Relaxed structures: SnCo3Ge2

In SnCo3Ge2, one Sn atom in 6 was replaced by Zn or In. All runs used one cell of 36 atoms, in which the atoms and the lattice relaxed.

SnCo3Ge2 (P6/mmm), relaxed in HSE06:
{"group": "P6/mmm", "cell": {"a": 5.106, "c": 3.741}, "sites": [["Co", "3f", 0, 0.5, 0], ["Ge", "2d", "1/3", "2/3", 0.5], ["Sn", "1a", 0, 0, 0]]}

Zn substituting for Sn in SnCo3Ge2 (P6/mmm), 1 in 6, relaxed in r2SCAN:
{"group": "R-3m", "cell": {"a": 8.855, "c": 22.566}, "sites": [["Co", "9d", 0, 0.5, 0.5], ["Co", "9e", 0, 0.5, 0], ["Co", "18h", 0.0001, 0.5, 0.8347], ["Co", "18h", 0.0016, 0.5008, 0.6666], ["Ge", "36i", 0.0008, 0.3297, 0.0827], ["Sn", "3b", 0, 0, 0.5], ["Sn", "6c", 0, 0, 0.1666], ["Sn", "6c", 0, 0, 0.3333], ["Zn", "3a", 0, 0, 0]]}

Zn substituting for Sn in SnCo3Ge2 (P6/mmm), 1 in 6, relaxed in PBEsol:
{"group": "R-3m", "cell": {"a": 8.818, "c": 22.528}, "sites": [["Co", "9d", 0, 0.5, 0.5], ["Co", "9e", 0, 0.5, 0], ["Co", "18h", 0.0001, 0.5001, 0.8347], ["Co", "18h", 0.0027, 0.5014, 0.6665], ["Ge", "36i", 0.001, 0.33, 0.0828], ["Sn", "3b", 0, 0, 0.5], ["Sn", "6c", 0, 0, 0.1674], ["Sn", "6c", 0, 0, "1/3"], ["Zn", "3a", 0, 0, 0]]}

Zn substituting for Sn in SnCo3Ge2 (P6/mmm), 1 in 6, relaxed in HSE06:
{"group": "R-3m", "cell": {"a": 8.843, "c": 22.314}, "sites": [["Co", "9d", 0, 0.5, 0.5], ["Co", "9e", 0, 0.5, 0], ["Co", "18h", 0.0001, 0.5, 0.6666], ["Co", "18h", 0.0001, 0.5001, 0.8345], ["Ge", "36i", 0.0008, 0.3301, 0.0826], ["Sn", "3b", 0, 0, 0.5], ["Sn", "6c", 0, 0, 0.166], ["Sn", "6c", 0, 0, 0.3329], ["Zn", "3a", 0, 0, 0]]}

In substituting for Sn in SnCo3Ge2 (P6/mmm), 1 in 6, relaxed in r2SCAN:
{"group": "R-3m", "cell": {"a": 8.889, "c": 22.595}, "sites": [["Co", "9d", 0, 0.5, 0.5], ["Co", "9e", 0, 0.5, 0], ["Co", "18h", 0, 0.5, 0.8339], ["Co", "18h", 0.0037, 0.5019, 0.3334], ["Ge", "36i", 0.0004, 0.3319, 0.0829], ["In", "3a", 0, 0, 0], ["Sn", "3b", 0, 0, 0.5], ["Sn", "6c", 0, 0, 0.1675], ["Sn", "6c", 0, 0, 0.3333]]}

In substituting for Sn in SnCo3Ge2 (P6/mmm), 1 in 6, relaxed in PBEsol:
{"group": "R-3m", "cell": {"a": 8.855, "c": 22.538}, "sites": [["Co", "9d", 0, 0.5, 0.5], ["Co", "9e", 0, 0.5, 0], ["Co", "18h", 0, 0.5, 0.8339], ["Co", "18h", 0.0034, 0.5017, 0.3335], ["Ge", "36i", 0.0006, 0.332, 0.083], ["In", "3a", 0, 0, 0], ["Sn", "3b", 0, 0, 0.5], ["Sn", "6c", 0, 0, 0.1681], ["Sn", "6c", 0, 0, 0.3333]]}

In substituting for Sn in SnCo3Ge2 (P6/mmm), 1 in 6, relaxed in HSE06:
{"group": "R-3m", "cell": {"a": 8.867, "c": 22.367}, "sites": [["Co", "9d", 0, 0.5, 0.5], ["Co", "9e", 0, 0.5, 0], ["Co", "18h", 0.0002, 0.5001, 0.8337], ["Co", "18h", 0.0038, 0.5019, 0.3334], ["Ge", "36i", 0.0003, 0.3322, 0.0829], ["In", "3a", 0, 0, 0], ["Sn", "3b", 0, 0, 0.5], ["Sn", "6c", 0, 0, 0.1673], ["Sn", "6c", 0, 0, 0.3331]]}
